Relaxed structures from a DFT study of gaseous IrCp(SMe2); name: (cyclopentadienyl)(dimethyl sulfide)iridium

They can include metastable forms and fragments. An ion may have rearranged or come apart. Learned potentials proposed many of the starting structures.

The neutral form of IrCp(SMe2) (7 C, 11 H, 1 Ir and 1 S atoms, singlet), relaxed in ωB97X-D3(BJ):
20
pbc="F F F"
Ir 0.028 0.097 0.554
C 1.299 -0.407 2.332
C 1.121 0.988 2.291
C -0.31 1.254 2.357
C -1.007 0.027 2.55
C -0.026 -1.006 2.39
H 2.243 -0.947 2.285
H 1.901 1.742 2.203
H -0.758 2.247 2.352
H -2.077 -0.104 2.7
H -0.223 -2.077 2.428
C -1.593 -0.263 -2.577
S -0.144 -0.047 -1.52
C 1.109 -0.134 -2.818
H -2.469 -0.227 -1.918
H -1.545 -1.236 -3.088
H -1.644 0.546 -3.32
H 2.08 -0.011 -2.325
H 1.064 -1.111 -3.323
H 0.952 0.67 -3.552

The cation of IrCp(SMe2) (7 C, 11 H, 1 Ir and 1 S atoms, charge +1, doublet), relaxed in ωB97X-D3(BJ):
20
pbc="F F F"
Ir 0.898 0.469 0.289
C -0.055 -0.848 1.588
C 1.328 -0.826 2
C 1.627 0.514 2.364
C 0.413 1.296 2.322
C -0.632 0.467 1.857
H -0.606 -1.729 1.256
H 2.023 -1.665 1.971
H 2.605 0.889 2.666
H 0.334 2.357 2.559
H -1.674 0.752 1.717
C -1.808 0.442 -1.736
S -0.025 0.609 -1.798
C 0.437 -0.799 -2.815
H -2.191 1.275 -1.133
H -2.09 -0.519 -1.285
H -2.203 0.519 -2.758
H 1.532 -0.805 -2.889
H 0.084 -1.734 -2.36
H 0.004 -0.663 -3.816

The anion of IrCp(SMe2) (7 C, 11 H, 1 Ir and 1 S atoms, charge -1, doublet), relaxed in ωB97X-D3(BJ):
20
pbc="F F F"
Ir -0.137 0.731 0.425
C 1.128 -0.532 1.869
C 1.173 0.831 2.297
C -0.173 1.228 2.613
C -1.038 0.096 2.437
C -0.235 -0.983 1.951
H 1.983 -1.137 1.564
H 2.065 1.45 2.392
H -0.474 2.204 2.997
H -2.106 0.061 2.653
H -0.587 -1.989 1.717
C -1.474 -0.508 -2.424
S -0.324 0.722 -1.703
C 1.112 0.104 -2.656
H -2.465 -0.281 -2.009
H -1.181 -1.522 -2.11
H -1.499 -0.444 -3.527
H 1.953 0.763 -2.405
H 1.357 -0.922 -2.337
H 0.92 0.127 -3.744

The neutral form of Ir(SMe2) (2 C, 6 H, 1 Ir and 1 S atoms, doublet), relaxed in ωB97X-D3(BJ):
10
pbc="F F F"
Ir -1.342 -1.712 1.521
C 0.801 -0.854 -0.743
S 0.205 -0.379 0.895
C -0.507 1.217 0.431
H 1.247 -1.842 -0.648
H 1.557 -0.135 -1.067
H -0.023 -0.893 -1.455
H 0.291 1.869 0.07
H -0.954 1.642 1.328
H -1.274 1.087 -0.332

The cation of Ir(SMe2) (2 C, 6 H, 1 Ir and 1 S atoms, charge +1, triplet), relaxed in ωB97X-D3(BJ):
10
pbc="F F F"
Ir -1.378 -1.735 1.478
C 0.809 -0.87 -0.766
S 0.249 -0.346 0.862
C -0.519 1.231 0.462
H 1.251 -1.86 -0.659
H 1.575 -0.166 -1.092
H -0.019 -0.891 -1.473
H 0.268 1.902 0.116
H -0.954 1.628 1.378
H -1.283 1.107 -0.306

The anion of Ir(SMe2) (2 C, 6 H, 1 Ir and 1 S atoms, charge -1, triplet), relaxed in ωB97X-D3(BJ):
10
pbc="F F F"
Ir 1.505 -1.83 1.409
C -0.673 0.659 0.998
S -0.163 -0.948 0.318
C 0.332 -0.284 -1.301
H -1.476 1.1 0.397
H 0.181 1.338 1.044
H -1.028 0.473 2.012
H 0.681 -1.13 -1.894
H -0.515 0.198 -1.801
H 1.155 0.424 -1.182
